Relaxed crystal structures

Sr3CdSn12O16 (P3), relaxed in HSE06:
{"group": "P3", "cell": {"a": 7.699, "c": 11.762}, "sites": [["Cd", "1b", "1/3", "2/3", 0.1254], ["Sr", "1b", "1/3", "2/3", 0.6322], ["Sr", "1c", "2/3", "1/3", 0.3891], ["Sr", "1c", "2/3", "1/3", 0.867], ["O", "1c", "2/3", "1/3", 0.0848], ["O", "1c", "2/3", "1/3", 0.6134], ["O", "1b", "1/3", "2/3", 0.3233], ["O", "1b", "1/3", "2/3", 0.8483], ["Sn", "3d", 0.3525, 0.155, 0.125], ["Sn", "3d", 0.344, 0.1483, 0.6275], ["Sn", "3d", 0.1539, 0.3511, 0.3695], ["Sn", "3d", 0.1729, 0.3556, 0.8842], ["O", "3d", 0.3628, -0.0675, 0.0272], ["O", "3d", 0.4224, 0.061, 0.2711], ["O", "3d", 0.374, -0.044, 0.5148], ["O", "3d", 0.3989, 0.0293, 0.7703]]}

Sr4Sn12GeO15 (P3), relaxed in HSE06:
{"group": "P3", "cell": {"a": 7.791, "c": 12.169}, "sites": [["Sr", "1b", "1/3", "2/3", 0.128], ["Sr", "1b", "1/3", "2/3", 0.6311], ["Sr", "1c", "2/3", "1/3", 0.3352], ["Sr", "1c", "2/3", "1/3", 0.8158], ["Ge", "1c", "2/3", "1/3", 0.0616], ["O", "1c", "2/3", "1/3", 0.5994], ["O", "1b", "1/3", "2/3", 0.3433], ["O", "1b", "1/3", "2/3", 0.8481], ["Sn", "3d", 0.2878, 0.1114, 0.1238], ["Sn", "3d", 0.3436, 0.1409, 0.6092], ["Sn", "3d", 0.1825, 0.3586, 0.3759], ["Sn", "3d", 0.1749, 0.352, 0.8663], ["O", "3d", 0.3113, -0.0812, 0.0178], ["O", "3d", 0.3695, 0.0141, 0.2607], ["O", "3d", 0.364, -0.0572, 0.5075], ["O", "3d", 0.3888, 0.0123, 0.7492]]}

Sr4GaSn11O16 (P1), relaxed in HSE06:
{"group": "P1", "cell": {"a": 7.618, "b": 7.522, "c": 23.799, "alpha": 90.21, "beta": 89.94, "gamma": 119.45}, "sites": [["Ga", "1a", 0.3896, 0.148, 0.0617], ["Ga", "1a", 0.8626, 0.2474, 0.3128], ["Sr", "1a", 0.3469, 0.6682, 0.0654], ["Sr", "1a", 0.3461, 0.6883, 0.3143], ["Sr", "1a", 0.3337, 0.6676, 0.5642], ["Sr", "1a", 0.3408, 0.6715, 0.8149], ["Sr", "1a", 0.6567, 0.3302, 0.189], ["Sr", "1a", 0.6569, 0.3253, 0.4386], ["Sr", "1a", 0.6603, 0.3297, 0.6897], ["Sr", "1a", 0.6542, 0.33, 0.94], ["Sn", "1a", 0.8521, 0.1883, 0.0647], ["Sn", "1a", 0.8167, 0.6547, 0.0629], ["Sn", "1a", 0.3524, 0.1725, 0.312], ["Sn", "1a", 0.8156, 0.6646, 0.3128], ["Sn", "1a", 0.3495, 0.1645, 0.5623], ["Sn", "1a", 0.8425, 0.1867, 0.563], ["Sn", "1a", 0.8121, 0.6537, 0.5621], ["Sn", "1a", 0.3499, 0.1644, 0.8127], ["Sn", "1a", 0.8445, 0.1887, 0.8144], ["Sn", "1a", 0.8148, 0.6549, 0.8126], ["Sn", "1a", 0.1596, 0.3499, 0.1901], ["Sn", "1a", 0.6519, 0.8218, 0.1875], ["Sn", "1a", 0.1845, 0.8463, 0.186], ["Sn", "1a", 0.1543, 0.3426, 0.4369], ["Sn", "1a", 0.6465, 0.8141, 0.4379], ["Sn", "1a", 0.1819, 0.8402, 0.4369], ["Sn", "1a", 0.1562, 0.3445, 0.6887], ["Sn", "1a", 0.649, 0.8131, 0.6873], ["Sn", "1a", 0.1851, 0.8412, 0.6874], ["Sn", "1a", 0.1596, 0.3442, 0.9389], ["Sn", "1a", 0.6503, 0.8146, 0.9379], ["Sn", "1a", 0.1854, 0.8408, 0.9385], ["O", "1a", 0.674, 0.3308, 0.0507], ["O", "1a", 0.6737, 0.3425, 0.2996], ["O", "1a", 0.6672, 0.332, 0.5497], ["O", "1a", 0.6686, 0.3327, 0.8011], ["O", "1a", 0.3321, 0.6697, 0.1758], ["O", "1a", 0.3275, 0.6629, 0.4247], ["O", "1a", 0.3303, 0.6637, 0.6754], ["O", "1a", 0.331, 0.6639, 0.926], ["O", "1a", 0.38, 0.9687, 0.0054], ["O", "1a", 0.0531, 0.409, 0.0111], ["O", "1a", 0.5976, 0.6235, 0.005], ["O", "1a", 0.3759, 0.9803, 0.2532], ["O", "1a", 0.0478, 0.4229, 0.2598], ["O", "1a", 0.5973, 0.6396, 0.2566], ["O", "1a", 0.372, 0.9684, 0.5046], ["O", "1a", 0.038, 0.4077, 0.5074], ["O", "1a", 0.5907, 0.626, 0.5058], ["O", "1a", 0.3743, 0.9692, 0.7553], ["O", "1a", 0.0405, 0.4112, 0.759], ["O", "1a", 0.5952, 0.6256, 0.7554], ["O", "1a", 0.4063, 0.0348, 0.1293], ["O", "1a", 0.9608, 0.3709, 0.1348], ["O", "1a", 0.6266, 0.6003, 0.1303], ["O", "1a", 0.4005, 0.0278, 0.3787], ["O", "1a", 0.9533, 0.3661, 0.3831], ["O", "1a", 0.6271, 0.5967, 0.3808], ["O", "1a", 0.4047, 0.031, 0.6302], ["O", "1a", 0.9602, 0.3704, 0.6329], ["O", "1a", 0.6257, 0.5926, 0.6305], ["O", "1a", 0.4034, 0.0294, 0.8807], ["O", "1a", 0.958, 0.3688, 0.8851], ["O", "1a", 0.6253, 0.5958, 0.8801]]}

Sr7Ga2Sn23O32 (P1), relaxed in HSE06:
{"group": "P1", "cell": {"a": 7.694, "b": 7.652, "c": 23.865, "alpha": 89.1, "beta": 91.16, "gamma": 118.61}, "sites": [["Ga", "1a", 0.4449, 0.1058, 0.0662], ["Ga", "1a", 0.3916, 0.8295, 0.3166], ["Sr", "1a", 0.3289, 0.6123, 0.066], ["Sr", "1a", 0.3169, 0.6649, 0.5567], ["Sr", "1a", 0.3346, 0.6462, 0.8102], ["Sr", "1a", 0.6345, 0.3504, 0.1993], ["Sr", "1a", 0.6547, 0.3167, 0.4419], ["Sr", "1a", 0.6796, 0.3349, 0.6867], ["Sr", "1a", 0.6994, 0.3447, 0.9363], ["Sn", "1a", 0.879, 0.1773, 0.0614], ["Sn", "1a", 0.8053, 0.6411, 0.0633], ["Sn", "1a", 0.338, 0.2124, 0.3185], ["Sn", "1a", 0.8378, 0.2123, 0.3121], ["Sn", "1a", 0.8007, 0.6574, 0.3189], ["Sn", "1a", 0.3529, 0.1754, 0.5646], ["Sn", "1a", 0.838, 0.1849, 0.5633], ["Sn", "1a", 0.8101, 0.6512, 0.5633], ["Sn", "1a", 0.3668, 0.157, 0.8134], ["Sn", "1a", 0.8562, 0.1846, 0.8098], ["Sn", "1a", 0.8171, 0.645, 0.8102], ["Sn", "1a", 0.1661, 0.3831, 0.1981], ["Sn", "1a", 0.6446, 0.8189, 0.1868], ["Sn", "1a", 0.1749, 0.8613, 0.1903], ["Sn", "1a", 0.1488, 0.3583, 0.4354], ["Sn", "1a", 0.6278, 0.7995, 0.4372], ["Sn", "1a", 0.1735, 0.8496, 0.4388], ["Sn", "1a", 0.1687, 0.3513, 0.6851], ["Sn", "1a", 0.6492, 0.8089, 0.6863], ["Sn", "1a", 0.1993, 0.8489, 0.6877], ["Sn", "1a", 0.1786, 0.3414, 0.9327], ["Sn", "1a", 0.6535, 0.7965, 0.9365], ["Sn", "1a", 0.2074, 0.8415, 0.9364], ["O", "1a", 0.6851, 0.3121, 0.0492], ["O", "1a", 0.6476, 0.3423, 0.3085], ["O", "1a", 0.6639, 0.3343, 0.5536], ["O", "1a", 0.6761, 0.3258, 0.7995], ["O", "1a", 0.3295, 0.698, 0.1766], ["O", "1a", 0.3144, 0.6697, 0.4407], ["O", "1a", 0.3354, 0.6666, 0.6736], ["O", "1a", 0.3417, 0.6601, 0.9223], ["O", "1a", 0.3615, 0.919, 0.0144], ["O", "1a", 0.0469, 0.3815, 0.0016], ["O", "1a", 0.5938, 0.5964, 0.0022], ["O", "1a", 0.3573, 1.0161, 0.2568], ["O", "1a", -0.0435, 0.4038, 0.243], ["O", "1a", 0.6248, 0.6261, 0.2472], ["O", "1a", 0.3665, 0.9863, 0.5062], ["O", "1a", 0.0124, 0.394, 0.5055], ["O", "1a", 0.5907, 0.637, 0.5104], ["O", "1a", 0.3738, 0.9494, 0.7607], ["O", "1a", 0.0405, 0.4023, 0.7544], ["O", "1a", 0.5973, 0.6258, 0.7561], ["O", "1a", 0.376, 0.088, 0.136], ["O", "1a", 1.036, 0.3762, 0.12], ["O", "1a", 0.6089, 0.6002, 0.1252], ["O", "1a", 0.3814, 0.0318, 0.3784], ["O", "1a", 0.9424, 0.3763, 0.3836], ["O", "1a", 0.6174, 0.5768, 0.3883], ["O", "1a", 0.4132, 0.0457, 0.6341], ["O", "1a", 0.9683, 0.3716, 0.6308], ["O", "1a", 0.6413, 0.5946, 0.6341], ["O", "1a", 0.4309, 0.0483, 0.8877], ["O", "1a", 0.9816, 0.3683, 0.8784], ["O", "1a", 0.6414, 0.5894, 0.8799]]}

Sr4CdSn11O16 (P1), relaxed in r2SCAN:
{"group": "P1", "cell": {"a": 7.489, "b": 7.383, "c": 11.883, "alpha": 90.69, "beta": 89.69, "gamma": 117.47}, "sites": [["Cd", "1a", 0.3881, 0.2425, 0.125], ["Sr", "1a", 0.3706, 0.7343, 0.119], ["Sr", "1a", 0.3419, 0.6774, 0.628], ["Sr", "1a", 0.6415, 0.309, 0.3863], ["Sr", "1a", 0.6403, 0.3181, 0.873], ["Sn", "1a", 0.8651, 0.1764, 0.1344], ["Sn", "1a", 0.8405, 0.655, 0.1206], ["Sn", "1a", 0.345, 0.1596, 0.6252], ["Sn", "1a", 0.8636, 0.1912, 0.6375], ["Sn", "1a", 0.8086, 0.6516, 0.6252], ["Sn", "1a", 0.156, 0.3475, 0.3791], ["Sn", "1a", 0.6431, 0.7918, 0.3644], ["Sn", "1a", 0.1848, 0.8573, 0.3662], ["Sn", "1a", 0.1912, 0.3516, 0.8841], ["Sn", "1a", 0.6479, 0.8243, 0.8791], ["Sn", "1a", 0.1747, 0.8574, 0.8785], ["O", "1a", 0.7497, 0.3565, 0.0709], ["O", "1a", 0.6671, 0.3259, 0.6241], ["O", "1a", 0.3237, 0.6609, 0.3427], ["O", "1a", 0.3209, 0.6686, 0.8926], ["O", "1a", 0.3832, 1.0265, -0.0057], ["O", "1a", 0.1544, 0.3503, 0.0658], ["O", "1a", 0.6173, 0.6214, 0.0053], ["O", "1a", 0.3837, 0.9798, 0.5022], ["O", "1a", 0.0409, 0.4156, 0.5238], ["O", "1a", 0.5913, 0.6037, 0.5014], ["O", "1a", 0.4027, 0.0413, 0.2552], ["O", "1a", 0.9339, 0.3471, 0.2801], ["O", "1a", 0.6152, 0.5628, 0.2442], ["O", "1a", 0.3832, -0.0124, 0.7485], ["O", "1a", 0.9735, 0.3717, 0.7831], ["O", "1a", 0.5995, 0.614, 0.7509]]}

Sr7Sn23Sb2O32 (P1), relaxed in HSE06:
{"group": "P1", "cell": {"a": 7.759, "b": 7.522, "c": 23.844, "alpha": 89.91, "beta": 89.79, "gamma": 119.36}, "sites": [["Sb", "1a", 0.3596, 0.1441, 0.0646], ["Sb", "1a", 0.3774, 0.8025, 0.326], ["Sr", "1a", 0.3143, 0.64, 0.0728], ["Sr", "1a", 0.3548, 0.6968, 0.5648], ["Sr", "1a", 0.3382, 0.663, 0.8113], ["Sr", "1a", 0.6517, 0.3057, 0.1953], ["Sr", "1a", 0.6305, 0.3004, 0.4355], ["Sr", "1a", 0.6619, 0.3344, 0.6878], ["Sr", "1a", 0.6757, 0.3388, 0.9377], ["Sn", "1a", 0.8474, 0.1767, 0.0624], ["Sn", "1a", 0.7879, 0.6454, 0.0639], ["Sn", "1a", 0.3559, 0.2296, 0.3131], ["Sn", "1a", 0.854, 0.1832, 0.3197], ["Sn", "1a", 0.8172, 0.6402, 0.3168], ["Sn", "1a", 0.3595, 0.1812, 0.5624], ["Sn", "1a", 0.8584, 0.2104, 0.5618], ["Sn", "1a", 0.8105, 0.6656, 0.5603], ["Sn", "1a", 0.3606, 0.1705, 0.8135], ["Sn", "1a", 0.8446, 0.1874, 0.812], ["Sn", "1a", 0.8138, 0.6579, 0.8117], ["Sn", "1a", 0.1328, 0.3318, 0.1949], ["Sn", "1a", 0.6296, 0.778, 0.1939], ["Sn", "1a", 0.1688, 0.8233, 0.1977], ["Sn", "1a", 0.1599, 0.3596, 0.4385], ["Sn", "1a", 0.6459, 0.8158, 0.4344], ["Sn", "1a", 0.1519, 0.8226, 0.4427], ["Sn", "1a", 0.1526, 0.3458, 0.6869], ["Sn", "1a", 0.6474, 0.8148, 0.6873], ["Sn", "1a", 0.1921, 0.8488, 0.6876], ["Sn", "1a", 0.151, 0.3388, 0.9368], ["Sn", "1a", 0.6359, 0.8018, 0.9385], ["Sn", "1a", 0.1868, 0.8385, 0.9362], ["O", "1a", 0.6534, 0.3095, 0.0535], ["O", "1a", 0.6606, 0.3169, 0.3197], ["O", "1a", 0.6748, 0.3439, 0.548], ["O", "1a", 0.6731, 0.3343, 0.8008], ["O", "1a", 0.3184, 0.654, 0.187], ["O", "1a", 0.3272, 0.6799, 0.4233], ["O", "1a", 0.3326, 0.667, 0.6771], ["O", "1a", 0.3264, 0.6594, 0.9236], ["O", "1a", 0.3572, 0.9476, 0.0101], ["O", "1a", 0.0227, 0.3971, 0.0048], ["O", "1a", 0.5763, 0.601, 0.0044], ["O", "1a", 0.3727, 0.0133, 0.256], ["O", "1a", -0.0563, 0.3681, 0.2442], ["O", "1a", 0.6144, 0.5664, 0.2488], ["O", "1a", 0.3649, 0.9811, 0.5031], ["O", "1a", 0.0714, 0.4379, 0.513], ["O", "1a", 0.5909, 0.6462, 0.5079], ["O", "1a", 0.3735, 0.9684, 0.7573], ["O", "1a", 0.0428, 0.4094, 0.7587], ["O", "1a", 0.5967, 0.627, 0.7559], ["O", "1a", 0.3839, 0.0014, 0.1288], ["O", "1a", 0.9936, 0.3766, 0.1242], ["O", "1a", 0.5862, 0.5764, 0.1265], ["O", "1a", 0.336, 0.008, 0.3749], ["O", "1a", 0.9378, 0.3586, 0.3944], ["O", "1a", 0.6321, 0.5874, 0.3861], ["O", "1a", 0.4092, 0.037, 0.6301], ["O", "1a", 0.9557, 0.3754, 0.6353], ["O", "1a", 0.6308, 0.599, 0.6313], ["O", "1a", 0.4112, 0.0415, 0.8842], ["O", "1a", 0.9612, 0.3676, 0.8819], ["O", "1a", 0.6298, 0.5939, 0.8809]]}

Sr7Sn23Sb2O32 (P1), relaxed in r2SCAN:
{"group": "P1", "cell": {"a": 7.672, "b": 9.6, "c": 23.755, "alpha": 51.71, "beta": 89.9, "gamma": 112.32}, "sites": [["Sb", "1a", 0.3796, 0.1925, 0.0222], ["Sb", "1a", 0.373, 0.7879, 0.3736], ["Sr", "1a", 0.319, 0.6748, 0.1534], ["Sr", "1a", 0.3332, 0.6678, 0.6473], ["Sr", "1a", 0.337, 0.6945, 0.8879], ["Sr", "1a", 0.6814, 0.3192, 0.1165], ["Sr", "1a", 0.6657, 0.2992, 0.3649], ["Sr", "1a", 0.6392, 0.3053, 0.6119], ["Sr", "1a", 0.6812, 0.3475, 0.8475], ["Sn", "1a", 0.3657, 0.2231, 0.259], ["Sn", "1a", 0.3369, 0.1503, 0.523], ["Sn", "1a", 0.3547, 0.1769, 0.7713], ["Sn", "1a", 0.8625, 0.2098, 0.0169], ["Sn", "1a", 0.8675, 0.1845, 0.2705], ["Sn", "1a", 0.8233, 0.1586, 0.5236], ["Sn", "1a", 0.8609, 0.2054, 0.7587], ["Sn", "1a", 0.8288, 0.6596, 0.1497], ["Sn", "1a", 0.8042, 0.6272, 0.4037], ["Sn", "1a", 0.7978, 0.6643, 0.6422], ["Sn", "1a", 0.8121, 0.6753, 0.8985], ["Sn", "1a", 0.1724, 0.3519, 0.3546], ["Sn", "1a", 0.1517, 0.3423, 0.5962], ["Sn", "1a", 0.1452, 0.3424, 0.8562], ["Sn", "1a", 0.1841, 0.3742, 0.0993], ["Sn", "1a", 0.6535, 0.8121, 0.237], ["Sn", "1a", 0.6345, 0.7934, 0.48], ["Sn", "1a", 0.643, 0.8007, 0.7396], ["Sn", "1a", 0.6629, 0.8271, 0.9857], ["Sn", "1a", 0.1786, 0.8366, 0.2386], ["Sn", "1a", 0.15, 0.8164, 0.4843], ["Sn", "1a", 0.1731, 0.8356, 0.7296], ["Sn", "1a", 0.2072, 0.8675, 0.9772], ["O", "1a", 0.6747, 0.3497, 0.9982], ["O", "1a", 0.6772, 0.3387, 0.2405], ["O", "1a", 0.6483, 0.3024, 0.4794], ["O", "1a", 0.6714, 0.3385, 0.7216], ["O", "1a", 0.3376, 0.6757, 0.272], ["O", "1a", 0.3142, 0.6613, 0.5004], ["O", "1a", 0.3262, 0.6601, 0.7811], ["O", "1a", 0.3527, 0.6916, 0.0369], ["O", "1a", 0.4256, 1.0624, -0.0109], ["O", "1a", 0.3978, 0.0358, 0.2453], ["O", "1a", 0.3628, 0.9602, 0.5095], ["O", "1a", 0.3715, 0.9983, 0.7527], ["O", "1a", -0.0122, 0.3938, 0.1503], ["O", "1a", 0.96, 0.3426, 0.4093], ["O", "1a", 0.0429, 0.4229, 0.6471], ["O", "1a", -0.0259, 0.3981, 0.9013], ["O", "1a", 0.6614, 0.6005, 0.0913], ["O", "1a", 0.6363, 0.5784, 0.3415], ["O", "1a", 0.5737, 0.6111, 0.5982], ["O", "1a", 0.6163, 0.5856, 0.8541], ["O", "1a", 0.3741, -0.0025, 0.1268], ["O", "1a", 0.3483, 0.0029, 0.3716], ["O", "1a", 0.38, -0.013, 0.6293], ["O", "1a", 0.406, 0.0092, 0.876], ["O", "1a", 1.0236, 0.4068, 0.275], ["O", "1a", 0.9283, 0.3358, 0.5502], ["O", "1a", 1.0006, 0.4001, 0.7769], ["O", "1a", 1.0561, 0.4365, 0.0145], ["O", "1a", 0.6077, 0.6577, 0.1997], ["O", "1a", 0.6143, 0.5597, 0.4906], ["O", "1a", 0.5984, 0.5971, 0.7267], ["O", "1a", 0.5883, 0.6553, 0.9561]]}

Sr7Sn23Sb2O32 (P1), relaxed in HSE06:
{"group": "P1", "cell": {"a": 7.719, "b": 9.629, "c": 23.754, "alpha": 51.84, "beta": 89.83, "gamma": 112.14}, "sites": [["Sb", "1a", 0.3847, 0.1951, 0.0222], ["Sb", "1a", 0.3698, 0.7872, 0.3734], ["Sr", "1a", 0.3157, 0.6763, 0.154], ["Sr", "1a", 0.3332, 0.6668, 0.647], ["Sr", "1a", 0.3387, 0.6983, 0.8875], ["Sr", "1a", 0.6847, 0.3186, 0.117], ["Sr", "1a", 0.6659, 0.2934, 0.3673], ["Sr", "1a", 0.6336, 0.2972, 0.6124], ["Sr", "1a", 0.6831, 0.3489, 0.8478], ["Sn", "1a", 0.3715, 0.2242, 0.2592], ["Sn", "1a", 0.3354, 0.1444, 0.5242], ["Sn", "1a", 0.3585, 0.1775, 0.7707], ["Sn", "1a", 0.8677, 0.2159, 0.0159], ["Sn", "1a", 0.869, 0.1908, 0.2693], ["Sn", "1a", 0.8231, 0.1583, 0.5239], ["Sn", "1a", 0.8639, 0.2098, 0.757], ["Sn", "1a", 0.8249, 0.6609, 0.1492], ["Sn", "1a", 0.7954, 0.6218, 0.4044], ["Sn", "1a", 0.7934, 0.6609, 0.6421], ["Sn", "1a", 0.8095, 0.6757, 0.8986], ["Sn", "1a", 0.172, 0.3541, 0.3544], ["Sn", "1a", 0.15, 0.3433, 0.5956], ["Sn", "1a", 0.1416, 0.3424, 0.8561], ["Sn", "1a", 0.1863, 0.3798, 0.098], ["Sn", "1a", 0.6504, 0.8072, 0.238], ["Sn", "1a", 0.6297, 0.787, 0.4807], ["Sn", "1a", 0.6394, 0.7946, 0.7408], ["Sn", "1a", 0.6618, 0.8247, 0.9866], ["Sn", "1a", 0.1849, 0.842, 0.2388], ["Sn", "1a", 0.1531, 0.8179, 0.483], ["Sn", "1a", 0.174, 0.8335, 0.7302], ["Sn", "1a", 0.214, 0.8747, 0.9759], ["O", "1a", 0.6756, 0.3513, 0.999], ["O", "1a", 0.6787, 0.3427, 0.241], ["O", "1a", 0.6452, 0.2982, 0.4804], ["O", "1a", 0.6717, 0.3381, 0.7189], ["O", "1a", 0.3374, 0.6758, 0.2728], ["O", "1a", 0.3118, 0.6593, 0.4993], ["O", "1a", 0.3248, 0.6569, 0.7819], ["O", "1a", 0.3542, 0.6941, 0.0371], ["O", "1a", 0.4289, 0.0691, 0.9874], ["O", "1a", 0.4054, 0.0421, 0.2437], ["O", "1a", 0.3603, 0.956, 0.5104], ["O", "1a", 0.3687, 0.9953, 0.7535], ["O", "1a", 0.9878, 0.3928, 0.1504], ["O", "1a", 0.958, 0.3387, 0.4104], ["O", "1a", 0.0492, 0.4251, 0.647], ["O", "1a", 0.9718, 0.3971, 0.9013], ["O", "1a", 0.6655, 0.5991, 0.0905], ["O", "1a", 0.637, 0.5728, 0.3405], ["O", "1a", 0.5713, 0.6149, 0.5976], ["O", "1a", 0.619, 0.5855, 0.8539], ["O", "1a", 0.3728, 0.9971, 0.1264], ["O", "1a", 0.3534, 0.0042, 0.3712], ["O", "1a", 0.3768, 0.9832, 0.6301], ["O", "1a", 0.4084, 0.0127, 0.8752], ["O", "1a", 0.028, 0.4088, 0.2742], ["O", "1a", 0.9247, 0.3316, 0.5518], ["O", "1a", -0.0031, 0.3985, 0.7774], ["O", "1a", 0.0615, 0.441, 0.0131], ["O", "1a", 0.6054, 0.6651, 0.1958], ["O", "1a", 0.6121, 0.5538, 0.4928], ["O", "1a", 0.6001, 0.5942, 0.7274], ["O", "1a", 0.5887, 0.6618, 0.9538]]}

Sr7Bi2Sn23O32 (P1), relaxed in r2SCAN:
{"group": "P1", "cell": {"a": 7.712, "b": 9.621, "c": 23.815, "alpha": 51.79, "beta": 89.97, "gamma": 112.96}, "sites": [["Bi", "1a", 0.3691, 0.199, 0.0205], ["Bi", "1a", 0.3679, 0.7701, 0.3722], ["Sr", "1a", 0.3395, 0.692, 0.1449], ["Sr", "1a", 0.3326, 0.6662, 0.6463], ["Sr", "1a", 0.3446, 0.7078, 0.8857], ["Sr", "1a", 0.6707, 0.3206, 0.1182], ["Sr", "1a", 0.659, 0.298, 0.3669], ["Sr", "1a", 0.6508, 0.3108, 0.6116], ["Sr", "1a", 0.6779, 0.3452, 0.8468], ["Sn", "1a", 0.3623, 0.217, 0.2633], ["Sn", "1a", 0.3404, 0.1497, 0.5245], ["Sn", "1a", 0.3545, 0.1815, 0.7698], ["Sn", "1a", 0.8536, 0.2098, 0.0162], ["Sn", "1a", 0.8732, 0.2052, 0.2668], ["Sn", "1a", 0.8219, 0.1581, 0.5229], ["Sn", "1a", 0.8552, 0.2028, 0.7613], ["Sn", "1a", 0.8261, 0.6711, 0.1483], ["Sn", "1a", 0.8049, 0.6322, 0.4036], ["Sn", "1a", 0.7998, 0.6689, 0.6432], ["Sn", "1a", 0.8146, 0.6747, 0.8987], ["Sn", "1a", 0.175, 0.358, 0.3518], ["Sn", "1a", 0.1483, 0.3353, 0.5994], ["Sn", "1a", 0.1417, 0.3435, 0.8576], ["Sn", "1a", 0.1798, 0.3709, 0.099], ["Sn", "1a", 0.6591, 0.8172, 0.2387], ["Sn", "1a", 0.6347, 0.7886, 0.4826], ["Sn", "1a", 0.6425, 0.7979, 0.7424], ["Sn", "1a", 0.6623, 0.8276, 0.984], ["Sn", "1a", 0.1748, 0.8333, 0.2372], ["Sn", "1a", 0.1589, 0.816, 0.483], ["Sn", "1a", 0.1773, 0.8374, 0.7296], ["Sn", "1a", 0.203, 0.8631, 0.9774], ["O", "1a", 0.6838, 0.3561, 0.9995], ["O", "1a", 0.6819, 0.3495, 0.2379], ["O", "1a", 0.6532, 0.3061, 0.479], ["O", "1a", 0.6733, 0.3423, 0.7259], ["O", "1a", 0.3434, 0.6818, 0.2817], ["O", "1a", 0.3172, 0.655, 0.5066], ["O", "1a", 0.327, 0.6616, 0.7853], ["O", "1a", 0.3507, 0.6905, 0.034], ["O", "1a", 0.4234, 0.0572, 0.9882], ["O", "1a", 0.3883, 0.0358, 0.2456], ["O", "1a", 0.3654, 0.963, 0.5095], ["O", "1a", 0.3784, 1.0093, 0.7495], ["O", "1a", 0.9844, 0.3943, 0.1478], ["O", "1a", 0.9569, 0.3377, 0.4086], ["O", "1a", 0.0305, 0.4123, 0.6496], ["O", "1a", 0.9608, 0.3929, 0.9009], ["O", "1a", 0.6533, 0.6073, 0.0919], ["O", "1a", 0.6368, 0.5787, 0.3427], ["O", "1a", 0.578, 0.6059, 0.6004], ["O", "1a", 0.6139, 0.576, 0.8572], ["O", "1a", 0.3751, 0.9922, 0.13], ["O", "1a", 0.363, 0.0102, 0.3725], ["O", "1a", 0.3843, 0.9846, 0.6301], ["O", "1a", 0.399, 0.0082, 0.8753], ["O", "1a", 0.0492, 0.4393, 0.265], ["O", "1a", 0.9323, 0.3332, 0.5502], ["O", "1a", 0.0108, 0.4046, 0.7755], ["O", "1a", 0.0688, 0.4335, 0.0113], ["O", "1a", 0.6047, 0.6605, 0.2017], ["O", "1a", 0.6111, 0.5545, 0.4924], ["O", "1a", 0.5939, 0.6006, 0.7264], ["O", "1a", 0.5865, 0.6472, 0.9579]]}

Sr7Bi2Sn23O32 (P1), relaxed in HSE06:
{"group": "P1", "cell": {"a": 7.71, "b": 9.697, "c": 23.841, "alpha": 52.01, "beta": 90.13, "gamma": 113.1}, "sites": [["Bi", "1a", 0.1506, 0.3465, 0.8568], ["Bi", "1a", 0.3646, 0.7717, 0.3693], ["Sr", "1a", 0.3402, 0.7015, 0.143], ["Sr", "1a", 0.3319, 0.6688, 0.6411], ["Sr", "1a", 0.3454, 0.7016, 0.8907], ["Sr", "1a", 0.6688, 0.3206, 0.1154], ["Sr", "1a", 0.6524, 0.2903, 0.3697], ["Sr", "1a", 0.6506, 0.3084, 0.6102], ["Sr", "1a", 0.6752, 0.3399, 0.8505], ["Sn", "1a", 0.3638, 0.214, 0.2642], ["Sn", "1a", 0.3344, 0.1411, 0.5266], ["Sn", "1a", 0.3542, 0.1724, 0.7725], ["Sn", "1a", 0.8516, 0.2098, 0.0197], ["Sn", "1a", 0.8743, 0.2156, 0.2647], ["Sn", "1a", 0.8198, 0.1572, 0.5222], ["Sn", "1a", 0.8516, 0.2018, 0.761], ["Sn", "1a", 0.8229, 0.6683, 0.1494], ["Sn", "1a", 0.794, 0.6254, 0.4043], ["Sn", "1a", 0.79, 0.6617, 0.6459], ["Sn", "1a", 0.8135, 0.6653, 0.9004], ["Sn", "1a", 0.1768, 0.364, 0.3503], ["Sn", "1a", 0.146, 0.3353, 0.5991], ["Sn", "1a", 0.3647, 0.1887, 0.0225], ["Sn", "1a", 0.1777, 0.3735, 0.0993], ["Sn", "1a", 0.6591, 0.8124, 0.2396], ["Sn", "1a", 0.6304, 0.7788, 0.4835], ["Sn", "1a", 0.6473, 0.7981, 0.7414], ["Sn", "1a", 0.6692, 0.8252, 0.9857], ["Sn", "1a", 0.1825, 0.8426, 0.2333], ["Sn", "1a", 0.1586, 0.8148, 0.4809], ["Sn", "1a", 0.1799, 0.8411, 0.7295], ["Sn", "1a", 0.211, 0.8634, 0.9783], ["O", "1a", 0.6789, 0.3544, 0.9975], ["O", "1a", 0.6801, 0.3522, 0.2406], ["O", "1a", 0.6471, 0.3006, 0.4803], ["O", "1a", 0.6716, 0.3407, 0.7286], ["O", "1a", 0.3438, 0.6836, 0.2835], ["O", "1a", 0.3131, 0.6506, 0.5095], ["O", "1a", 0.3286, 0.6613, 0.7889], ["O", "1a", 0.3562, 0.6926, 0.0336], ["O", "1a", 0.4232, 0.0627, 0.9849], ["O", "1a", 0.3956, 0.0386, 0.2451], ["O", "1a", 0.3579, 0.9595, 0.5099], ["O", "1a", 0.3836, 0.0107, 0.7488], ["O", "1a", 0.9808, 0.396, 0.1477], ["O", "1a", 0.9523, 0.3318, 0.4092], ["O", "1a", 0.0241, 0.4064, 0.6509], ["O", "1a", 0.9619, 0.3805, 0.9038], ["O", "1a", 0.6575, 0.6031, 0.0916], ["O", "1a", 0.6358, 0.5719, 0.3418], ["O", "1a", 0.5755, 0.6024, 0.6011], ["O", "1a", 0.625, 0.5823, 0.8522], ["O", "1a", 0.3781, 0.9942, 0.1291], ["O", "1a", 0.3652, 0.0085, 0.3727], ["O", "1a", 0.3796, 0.9773, 0.6318], ["O", "1a", 0.4019, 0.0048, 0.876], ["O", "1a", 0.0587, 0.4458, 0.2625], ["O", "1a", 0.9301, 0.3283, 0.5506], ["O", "1a", 0.0154, 0.4051, 0.7753], ["O", "1a", 0.0605, 0.4383, 0.0128], ["O", "1a", 0.6024, 0.6678, 0.1982], ["O", "1a", 0.6029, 0.544, 0.4951], ["O", "1a", 0.5803, 0.5961, 0.7274], ["O", "1a", 0.5998, 0.6631, 0.9534]]}
